Relaxed structures: C2/c Pd5B2(201) on R-3m B(10-11)

2 cells of Pd5B2(201) on 4 of B(10-11), with [010] along [1-210]; the film is strained by −1.3% and −1.4% in the plane and +2.0% along its normal. The learned potential PET-MAD placed the film on the substrate, for up to three pairs of terminations. DFT then relaxed up to 6 Å on each side of the interface, with the rest of the substrate held and the rest of the film rigid, and the same atoms of each slab alone.

The interface (216 B and 60 Pd atoms), relaxed in r2SCAN+rVV10:
276
Lattice="4.896 0 0 0 17.6101 0 0 0 40.32" pbc="T T F"
B 2.449 1.077 6.798
B 2.45 2.673 6.846
B 0.001 5.48 6.798
B 0.002 7.075 6.846
B 2.449 9.882 6.798
B 2.45 11.478 6.846
B 0.001 14.285 6.798
B 0.002 15.88 6.846
B 0.896 1.88 7.233
B 3.997 1.881 7.235
B 1.549 6.283 7.235
B 3.344 6.282 7.233
B 0.896 10.685 7.233
B 3.997 10.686 7.235
B 1.549 15.088 7.235
B 3.344 15.087 7.233
B 1.558 0.407 8.093
B 3.336 0.406 8.094
B 0.888 4.809 8.094
B 4.006 4.809 8.093
B 1.558 9.212 8.093
B 3.336 9.211 8.094
B 0.888 13.614 8.094
B 4.006 13.614 8.093
B 1.574 3.313 8.159
B 3.324 3.313 8.16
B 0.876 7.715 8.16
B 4.022 7.715 8.159
B 1.574 12.118 8.159
B 3.324 12.118 8.16
B 0.876 16.52 8.16
B 4.022 16.52 8.159
B 1.007 1.838 9.025
B 3.891 1.838 9.025
B 1.443 6.241 9.025
B 3.455 6.24 9.025
B 1.007 10.643 9.025
B 3.891 10.643 9.025
B 1.443 15.046 9.025
B 3.455 15.045 9.025
B 2.448 0.91 9.509
B 0 5.313 9.509
B 2.448 9.715 9.509
B 0 14.118 9.509
B 2.448 2.693 9.596
B 0 7.095 9.596
B 2.448 11.498 9.596
B 0 15.9 9.596
B 0.001 2.365 10.632
B 2.449 6.767 10.632
B 0.001 11.17 10.632
B 2.449 15.572 10.632
B 0 4.169 10.725
B 2.448 8.572 10.725
B 0 12.974 10.725
B 2.448 17.377 10.725
B 1.443 3.222 11.208
B 3.453 3.222 11.208
B 1.005 7.624 11.208
B 3.891 7.624 11.208
B 1.443 12.027 11.208
B 3.453 12.027 11.208
B 1.005 16.429 11.208
B 3.891 16.429 11.208
B 1.577 0.247 12.135
B 3.319 0.247 12.135
B 0.871 1.752 12.055
B 4.025 1.752 12.055
B 0.871 4.649 12.135
B 4.025 4.649 12.135
B 1.577 6.155 12.055
B 3.319 6.155 12.055
B 1.577 9.052 12.135
B 3.319 9.052 12.135
B 0.871 10.557 12.055
B 4.025 10.557 12.055
B 0.871 13.454 12.135
B 4.025 13.454 12.135
B 1.577 14.96 12.055
B 3.319 14.96 12.055
B 1.443 3.18 12.982
B 3.453 3.18 12.982
B 1.005 7.582 12.982
B 3.891 7.582 12.982
B 1.443 11.985 12.982
B 3.453 11.985 12.982
B 1.005 16.387 12.982
B 3.891 16.387 12.982
B 0 2.237 13.484
B 2.448 6.639 13.484
B 0 11.042 13.484
B 2.448 15.444 13.484
B 0 4.024 13.575
B 2.448 8.427 13.575
B 0 12.829 13.575
B 2.448 17.232 13.575
B 2.448 3.739 14.63
B 0 8.141 14.63
B 2.448 12.544 14.63
B 0 16.946 14.63
B 0 1.123 14.722
B 2.448 5.526 14.722
B 0 9.928 14.722
B 2.448 14.331 14.722
B 1.443 0.18 15.224
B 3.453 0.18 15.224
B 1.005 4.583 15.224
B 3.891 4.583 15.224
B 1.443 8.985 15.224
B 3.453 8.985 15.224
B 1.005 13.388 15.224
B 3.891 13.388 15.224
B 1.577 3.114 16.071
B 3.319 3.114 16.071
B 0.871 7.516 16.071
B 4.025 7.516 16.071
B 1.577 11.919 16.071
B 3.319 11.919 16.071
B 0.871 16.321 16.071
B 4.025 16.321 16.071
B 0.871 1.608 16.151
B 4.025 1.608 16.151
B 1.577 6.01 16.151
B 3.319 6.01 16.151
B 0.871 10.413 16.151
B 4.025 10.413 16.151
B 1.577 14.815 16.151
B 3.319 14.815 16.151
B 1.443 0.139 16.997
B 3.453 0.139 16.997
B 1.005 4.541 16.997
B 3.891 4.541 16.997
B 1.443 8.944 16.997
B 3.453 8.944 16.997
B 1.005 13.346 16.997
B 3.891 13.346 16.997
B 2.45 3.595 17.507
B 4.895 7.997 17.487
B 2.45 12.407 17.493
B 4.892 16.807 17.501
B 0.004 0.984 17.603
B 2.445 5.382 17.592
B 0.003 9.786 17.586
B 2.444 14.19 17.593
B 4.893 5.079 18.646
B 2.455 9.491 18.614
B 4.887 13.9 18.63
B 2.457 0.695 18.674
B 4.893 6.868 18.703
B 2.456 11.283 18.709
B 4.879 15.691 18.735
B 2.453 2.494 18.76
B 1.01 1.536 19.24
B 1.445 5.916 19.192
B 3.47 5.94 19.24
B 1.005 10.336 19.164
B 3.874 10.326 19.212
B 1.43 14.749 19.216
B 3.454 14.732 19.233
B 3.881 1.542 19.288
B 1.571 8.87 20.014
B 1.585 0.07 20.104
B 3.308 0.068 20.123
B 0.875 4.475 20.094
B 4.037 4.494 20.141
B 0.897 7.371 20.077
B 4.043 7.389 20.129
B 3.297 8.873 20.083
B 1.562 11.755 20.12
B 0.861 13.274 20.07
B 4.024 13.258 20.076
B 0.864 16.186 20.145
B 1.57 2.959 20.191
B 3.315 2.971 20.217
B 3.322 11.744 20.152
B 4.01 16.172 20.177
B 0.873 10.272 20.912
B 0.917 1.487 20.991
B 1.55 5.925 20.959
B 3.401 5.968 21.016
B 3.974 10.276 20.997
B 1.5 14.723 20.97
B 3.386 14.691 21.013
B 3.942 1.483 21.079
B 0.036 5.106 21.525
B 0.113 6.866 21.517
B 2.327 9.367 21.487
B 2.405 11.095 21.507
B 0.02 13.844 21.459
B 2.439 0.561 21.591
B 4.884 15.573 21.58
B 2.411 2.35 21.654
Pd 1.332 12.439 22.733
Pd 4.057 3.509 22.811
Pd 1.543 7.887 23.138
B 2.128 17.276 23.068
Pd 0.686 1.24 23.249
Pd 1.554 5.02 23.19
Pd 1.508 15.26 23.238
Pd 3.96 6.403 23.347
Pd 3.218 10.136 23.339
Pd 3.808 13.765 23.276
B 2.06 3.029 23.375
B 4.613 8.55 23.481
Pd 4.03 16.611 23.543
B 4.56 11.894 23.799
Pd 0.677 10.259 24.633
Pd 3.072 1.573 24.717
B 0.09 15.257 24.949
B 2.547 6.358 25.023
Pd 0.789 3.179 25.151
Pd 1.415 17.017 25.202
Pd 3.221 4.404 25.314
Pd 3.678 8.194 25.287
Pd 3.142 12.003 25.303
Pd 0.715 13.273 25.295
B 0.11 1.199 25.45
B 2.513 10.038 25.579
Pd 0.631 6.026 25.703
Pd 3.083 14.86 25.787
Pd 1.426 8.514 26.732
Pd 3.986 17.348 26.69
B 2.028 13.342 27.016
B 4.491 4.552 27.053
Pd 1.448 1.282 27.16
Pd 3.163 6.319 27.223
Pd 3.844 10.08 27.214
Pd 0.724 15.154 27.206
Pd 3.911 2.528 27.264
Pd 1.391 11.324 27.264
B 2.044 16.904 27.439
B 4.426 8.089 27.479
Pd 1.52 4.102 27.736
Pd 3.959 12.923 27.787
Pd 0.611 6.624 28.649
Pd 3.059 15.429 28.649
B 2.555 2.649 28.991
B 0.107 11.454 28.991
Pd 3.178 0.631 29.241
Pd 3.855 4.432 29.179
Pd 3.169 8.164 29.208
Pd 0.73 9.436 29.241
Pd 1.407 13.237 29.179
Pd 0.721 16.969 29.208
B 2.513 6.148 29.417
B 0.065 14.953 29.417
Pd 0.66 2.146 29.722
Pd 3.108 10.951 29.722
Pd 1.421 4.671 30.647
Pd 3.869 13.476 30.647
B 4.453 0.674 30.972
B 2.005 9.479 30.972
Pd 3.286 2.567 31.119
Pd 0.838 11.372 31.119
Pd 3.761 6.254 31.154
Pd 1.317 7.512 31.215
Pd 1.313 15.059 31.154
Pd 3.765 16.317 31.215
B 4.529 4.439 31.777
B 2.082 13.244 31.777
Pd 1.433 0.468 31.858
Pd 3.881 9.273 31.858
Pd 0.524 2.853 32.88
B 4.863 7.634 32.854
Pd 2.972 11.658 32.88
B 2.415 16.439 32.854
B 2.452 2.223 32.994
B 0.004 11.028 32.994
Pd 3.75 0.616 33.157
Pd 2.971 4.258 33.204
Pd 1.302 9.421 33.157
Pd 0.523 13.063 33.204
Pd 0.572 5.701 33.266
Pd 3.02 14.506 33.266
Pd 3.013 7.209 33.57
Pd 0.565 16.014 33.57

The strained slab of C2/c Pd5B2(201) alone (24 B and 60 Pd atoms), relaxed in r2SCAN+rVV10:
84
Lattice="4.896 0 0 0 17.6101 0 0 0 24" pbc="T T F"
Pd 3.952 3.475 6.681
Pd 1.504 12.28 6.681
Pd 0.768 1.218 7.05
Pd 1.529 5.003 7
Pd 3.216 10.023 7.05
Pd 3.977 13.809 7
Pd 3.996 6.39 7.052
Pd 1.548 15.195 7.052
B 4.517 8.416 7.18
B 2.069 17.221 7.18
B 2.074 3.036 7.304
B 4.522 11.841 7.304
Pd 1.548 7.836 7.481
Pd 3.996 16.641 7.48
Pd 3.058 1.464 8.421
Pd 0.61 10.269 8.421
B 2.519 6.255 8.6
B 0.071 15.06 8.599
Pd 0.724 3.134 8.961
Pd 3.171 11.939 8.961
Pd 3.176 4.368 9.128
Pd 3.771 8.106 9.099
Pd 0.727 13.173 9.128
Pd 1.323 16.911 9.099
B 0.072 1.156 9.243
B 2.52 9.961 9.242
Pd 0.643 5.961 9.566
Pd 3.091 14.766 9.566
Pd 1.466 8.486 10.477
Pd 3.914 17.291 10.477
B 4.479 4.496 10.818
B 2.031 13.301 10.818
Pd 1.417 1.234 10.952
Pd 3.879 2.463 11.044
Pd 3.142 6.264 11.029
Pd 3.865 10.04 10.952
Pd 1.431 11.268 11.044
Pd 0.694 15.069 11.029
B 4.456 8.042 11.264
B 2.007 16.847 11.264
Pd 1.507 4.034 11.544
Pd 3.955 12.839 11.544
Pd 0.611 6.564 12.431
Pd 3.059 15.369 12.431
B 2.555 2.589 12.773
B 0.107 11.394 12.773
Pd 3.178 0.571 13.023
Pd 3.855 4.373 12.961
Pd 3.169 8.105 12.99
Pd 0.729 9.376 13.023
Pd 1.407 13.178 12.961
Pd 0.721 16.91 12.99
B 2.513 6.088 13.199
B 0.065 14.893 13.199
Pd 0.659 2.086 13.505
Pd 3.107 10.891 13.505
Pd 1.421 4.612 14.429
Pd 3.869 13.417 14.429
B 4.453 0.615 14.754
B 2.005 9.42 14.754
Pd 3.285 2.507 14.902
Pd 3.761 6.195 14.936
Pd 0.838 11.312 14.902
Pd 1.313 15 14.936
Pd 1.317 7.452 14.997
Pd 3.765 16.257 14.997
Pd 1.433 0.408 15.64
B 4.529 4.379 15.559
Pd 3.881 9.213 15.64
B 2.082 13.184 15.559
B 4.863 7.574 16.636
B 2.415 16.379 16.636
Pd 0.524 2.793 16.662
Pd 2.972 11.598 16.662
B 2.452 2.164 16.776
B 0.004 10.969 16.776
Pd 3.75 0.556 16.939
Pd 1.302 9.361 16.939
Pd 2.971 4.198 16.986
Pd 0.572 5.641 17.048
Pd 0.523 13.003 16.986
Pd 3.02 14.446 17.048
Pd 3.013 7.149 17.352
Pd 0.565 15.954 17.352

The interface (216 B and 60 Pd atoms), relaxed in r2SCAN+rVV10:
276
Lattice="4.896 0 0 0 17.6101 0 0 0 40.32" pbc="T T F"
B 2.449 1.077 6.786
B 2.45 2.673 6.834
B 0.001 5.48 6.786
B 0.002 7.075 6.834
B 2.449 9.882 6.786
B 2.45 11.478 6.834
B 0.001 14.285 6.786
B 0.002 15.88 6.834
B 0.896 1.88 7.221
B 3.997 1.881 7.223
B 1.549 6.283 7.223
B 3.344 6.282 7.221
B 0.896 10.685 7.221
B 3.997 10.686 7.223
B 1.549 15.088 7.223
B 3.344 15.087 7.221
B 1.558 0.407 8.081
B 3.336 0.406 8.082
B 1.574 3.313 8.147
B 3.324 3.313 8.148
B 0.888 4.809 8.082
B 4.006 4.809 8.081
B 0.876 7.715 8.148
B 4.022 7.715 8.147
B 1.558 9.212 8.081
B 3.336 9.211 8.082
B 1.574 12.118 8.147
B 3.324 12.118 8.148
B 0.888 13.614 8.082
B 4.006 13.614 8.081
B 0.876 16.52 8.148
B 4.022 16.52 8.147
B 1.007 1.838 9.013
B 3.891 1.838 9.014
B 1.443 6.241 9.014
B 3.455 6.24 9.013
B 1.007 10.643 9.013
B 3.891 10.643 9.014
B 1.443 15.046 9.014
B 3.455 15.045 9.013
B 2.448 0.91 9.497
B 0 5.313 9.497
B 2.448 9.715 9.497
B 0 14.118 9.497
B 2.448 2.693 9.584
B 0 7.095 9.584
B 2.448 11.498 9.584
B 0 15.9 9.584
B 0.001 2.365 10.62
B 2.449 6.767 10.62
B 0.001 11.17 10.62
B 2.449 15.572 10.62
B 0 4.169 10.713
B 2.448 8.572 10.713
B 0 12.974 10.713
B 2.448 17.377 10.713
B 1.443 3.222 11.196
B 3.453 3.222 11.196
B 1.005 7.624 11.196
B 3.891 7.624 11.196
B 1.443 12.027 11.196
B 3.453 12.027 11.196
B 1.005 16.429 11.196
B 3.891 16.429 11.196
B 0.871 1.752 12.043
B 4.025 1.752 12.043
B 1.577 6.155 12.043
B 3.319 6.155 12.043
B 0.871 10.557 12.043
B 4.025 10.557 12.043
B 1.577 14.96 12.043
B 3.319 14.96 12.043
B 1.577 0.247 12.123
B 3.319 0.247 12.123
B 0.871 4.649 12.123
B 4.025 4.649 12.123
B 1.577 9.052 12.123
B 3.319 9.052 12.123
B 0.871 13.454 12.123
B 4.025 13.454 12.123
B 1.443 3.18 12.97
B 3.453 3.18 12.97
B 1.005 7.582 12.97
B 3.891 7.582 12.97
B 1.443 11.985 12.97
B 3.453 11.985 12.97
B 1.005 16.387 12.97
B 3.891 16.387 12.97
B 0 2.237 13.472
B 2.448 6.639 13.472
B 0 11.042 13.472
B 2.448 15.444 13.472
B 0 4.024 13.563
B 2.448 8.427 13.563
B 0 12.829 13.563
B 2.448 17.232 13.563
B 2.448 3.739 14.618
B 0 8.141 14.618
B 2.448 12.544 14.618
B 0 16.946 14.618
B 0 1.123 14.71
B 2.448 5.526 14.71
B 0 9.928 14.71
B 2.448 14.331 14.71
B 1.443 0.18 15.212
B 3.453 0.18 15.212
B 1.005 4.583 15.212
B 3.891 4.583 15.212
B 1.443 8.985 15.212
B 3.453 8.985 15.212
B 1.005 13.388 15.212
B 3.891 13.388 15.212
B 0.871 1.608 16.139
B 4.025 1.608 16.139
B 1.577 3.114 16.059
B 3.319 3.114 16.059
B 1.577 6.01 16.139
B 3.319 6.01 16.139
B 0.871 7.516 16.059
B 4.025 7.516 16.059
B 0.871 10.413 16.139
B 4.025 10.413 16.139
B 1.577 11.919 16.059
B 3.319 11.919 16.059
B 1.577 14.815 16.139
B 3.319 14.815 16.139
B 0.871 16.321 16.059
B 4.025 16.321 16.059
B 1.443 0.139 16.985
B 3.453 0.139 16.985
B 1.005 4.541 16.985
B 3.891 4.541 16.985
B 1.443 8.944 16.985
B 3.453 8.944 16.985
B 1.005 13.346 16.985
B 3.891 13.346 16.985
B 2.452 3.607 17.489
B 0.002 8.008 17.471
B 2.444 12.409 17.494
B 4.891 16.812 17.476
B 0 0.987 17.581
B 2.453 5.389 17.573
B 0.001 9.79 17.586
B 2.441 14.194 17.58
B 2.435 0.718 18.627
B 0.03 5.091 18.615
B 4.864 13.908 18.634
B 2.451 2.502 18.744
B 0.024 6.881 18.678
B 2.459 9.526 18.651
B 4.864 15.688 18.695
B 2.446 11.309 18.751
B 3.885 1.543 19.218
B 1.007 1.562 19.205
B 1.474 5.938 19.159
B 3.496 5.935 19.185
B 1.004 10.347 19.234
B 3.889 10.364 19.244
B 1.402 14.764 19.219
B 3.413 14.761 19.202
B 1.563 0.106 20.067
B 3.29 0.089 20.054
B 0.915 4.5 20.075
B 4.078 4.501 20.106
B 0.922 7.398 20.066
B 4.054 7.407 20.085
B 1.604 8.894 20.078
B 3.327 8.904 20.097
B 0.816 13.314 20.105
B 3.977 13.315 20.096
B 0.829 16.228 20.089
B 3.979 16.211 20.089
B 1.558 2.966 20.173
B 3.336 2.968 20.186
B 1.55 11.773 20.191
B 3.324 11.78 20.186
B 1.596 5.96 20.921
B 3.416 5.992 20.94
B 0.888 1.501 20.991
B 3.981 1.461 20.994
B 0.927 10.265 21.024
B 3.965 10.308 21.046
B 1.429 14.815 20.983
B 3.338 14.79 20.994
B 0.073 6.836 21.425
B 2.45 0.619 21.484
B 0.156 5.143 21.51
B 4.784 13.962 21.481
B 4.843 15.688 21.532
B 2.421 2.342 21.64
B 2.448 9.421 21.554
B 2.447 11.146 21.61
Pd 3.365 4.203 22.39
Pd 1.537 12.949 22.403
Pd 2.104 15.681 23.007
Pd 4.517 17.06 23.158
Pd 4.507 6.942 23.398
Pd 4.575 9.852 23.436
Pd 2.087 8.42 23.462
Pd 2.029 0.85 23.576
B 2.41 2.881 23.583
Pd 3.925 13.47 23.557
Pd 1.072 4.632 23.684
B 0.33 11.843 23.705
B 2.528 6.45 23.979
B 0.292 15.335 24.046
Pd 4.456 2.331 24.179
Pd 2.244 11.155 24.158
Pd 3.499 4.939 25.142
Pd 1.26 13.743 25.098
B 3.25 9.723 25.288
B 0.591 1.017 25.473
Pd 3.677 15.344 25.522
Pd 1.912 2.697 25.623
Pd 1.243 6.564 25.64
Pd 1.217 16.644 25.582
Pd 4.484 11.514 25.668
Pd 3.675 7.796 25.753
B 0.56 4.567 25.859
B 3.151 13.346 25.881
Pd 3.573 0.504 26.113
Pd 1.228 9.331 26.108
Pd 4.487 3.051 27.042
Pd 2.121 11.876 27.074
B 0.152 7.942 27.446
B 2.561 16.721 27.421
Pd 1.245 0.846 27.614
Pd 1.94 4.599 27.567
Pd 3.724 9.68 27.626
Pd 4.444 13.45 27.554
Pd 1.989 14.731 27.645
Pd 4.426 5.9 27.673
B 2.582 2.647 27.873
B 0.17 11.47 27.883
Pd 4.503 16.235 28.134
Pd 2.069 7.433 28.16
Pd 3.626 1.118 28.951
Pd 1.178 9.923 28.951
B 3.102 5.985 29.36
B 0.654 14.79 29.36
Pd 1.338 2.643 29.648
Pd 3.765 3.962 29.551
Pd 4.383 7.809 29.624
Pd 3.786 11.448 29.648
Pd 1.317 12.767 29.551
Pd 1.935 16.614 29.624
B 0.592 0.683 29.87
B 3.04 9.488 29.87
Pd 1.218 5.455 30.112
Pd 3.666 14.26 30.112
Pd 1.943 7.963 31.009
Pd 4.391 16.768 31.009
B 0.115 3.951 31.278
B 2.563 12.756 31.278
Pd 4.204 2.011 31.439
Pd 1.756 10.816 31.439
Pd 3.816 5.84 31.474
Pd 1.368 14.645 31.474
Pd 1.691 0.79 31.799
Pd 4.139 9.595 31.799
B 0.151 7.754 32.154
B 2.599 16.559 32.154
Pd 1.926 3.699 32.296
Pd 4.374 12.504 32.296
B 2.952 2.073 33.063
B 0.504 10.878 33.063
Pd 1.073 6.131 33.211
Pd 3.521 14.936 33.211
B 2.983 5.426 33.346
B 0.535 14.231 33.346
Pd 3.662 0.211 33.539
Pd 4.293 3.837 33.46
Pd 1.214 9.016 33.539
Pd 1.845 12.642 33.46
Pd 3.544 7.43 33.62
Pd 1.096 16.235 33.62

The strained slab of C2/c Pd5B2(201) alone (24 B and 60 Pd atoms), relaxed in r2SCAN+rVV10:
84
Lattice="4.896 0 0 0 17.6101 0 0 0 25.6" pbc="T T F"
Pd 3.447 4.547 7.245
Pd 1 13.35 7.245
Pd 4.431 7.011 8.023
Pd 1.983 15.815 8.022
Pd 2.002 1.044 8.334
B 2.461 3.084 8.3
Pd 2.01 8.423 8.33
Pd 4.45 9.849 8.337
B 0.014 11.888 8.301
Pd 4.457 17.228 8.329
Pd 1.073 4.703 8.463
B 2.525 6.389 8.473
Pd 3.522 13.508 8.463
B 0.077 15.194 8.473
Pd 4.41 2.482 8.866
Pd 1.964 11.287 8.867
B 0.564 0.938 9.884
Pd 3.51 5.052 9.919
B 3.014 9.745 9.891
Pd 1.063 13.857 9.919
Pd 1.23 6.649 10.306
Pd 3.678 15.455 10.306
Pd 1.848 2.783 10.37
Pd 4.297 11.589 10.371
Pd 3.684 7.896 10.499
Pd 1.236 16.702 10.498
B 0.572 4.674 10.632
B 3.02 13.48 10.633
Pd 3.602 0.644 10.906
Pd 1.153 9.449 10.906
Pd 4.46 3.171 11.806
Pd 2.012 11.977 11.806
B 0.097 8.044 12.203
B 2.545 16.85 12.202
Pd 1.938 4.712 12.299
Pd 4.386 13.518 12.3
Pd 1.214 0.978 12.395
Pd 4.423 6.007 12.426
Pd 3.662 9.783 12.395
Pd 1.975 14.813 12.425
B 2.525 2.725 12.575
B 0.077 11.531 12.576
Pd 2.038 7.52 12.894
Pd 4.486 16.325 12.894
Pd 3.603 1.224 13.707
Pd 1.155 10.029 13.707
B 3.079 6.091 14.116
B 0.631 14.896 14.116
Pd 3.743 4.068 14.307
Pd 1.295 12.873 14.307
Pd 1.315 2.749 14.404
Pd 4.361 7.915 14.38
Pd 3.763 11.554 14.404
Pd 1.913 16.72 14.38
B 0.57 0.789 14.626
B 3.017 9.594 14.626
Pd 1.195 5.561 14.868
Pd 3.643 14.366 14.868
Pd 1.921 8.069 15.765
Pd 4.369 16.874 15.765
B 0.092 4.057 16.033
B 2.54 12.862 16.033
Pd 4.182 2.117 16.195
Pd 3.794 5.946 16.23
Pd 1.734 10.922 16.195
Pd 1.346 14.751 16.23
Pd 1.668 0.896 16.555
Pd 4.116 9.701 16.555
B 0.129 7.86 16.91
B 2.577 16.665 16.91
Pd 1.903 3.804 17.051
Pd 4.351 12.61 17.051
B 2.929 2.179 17.819
B 0.481 10.984 17.819
Pd 1.051 6.237 17.967
Pd 3.499 15.042 17.967
B 2.961 5.532 18.102
B 0.513 14.337 18.102
Pd 4.271 3.942 18.215
Pd 1.823 12.748 18.215
Pd 3.64 0.317 18.295
Pd 1.192 9.122 18.295
Pd 3.522 7.536 18.375
Pd 1.074 16.341 18.375
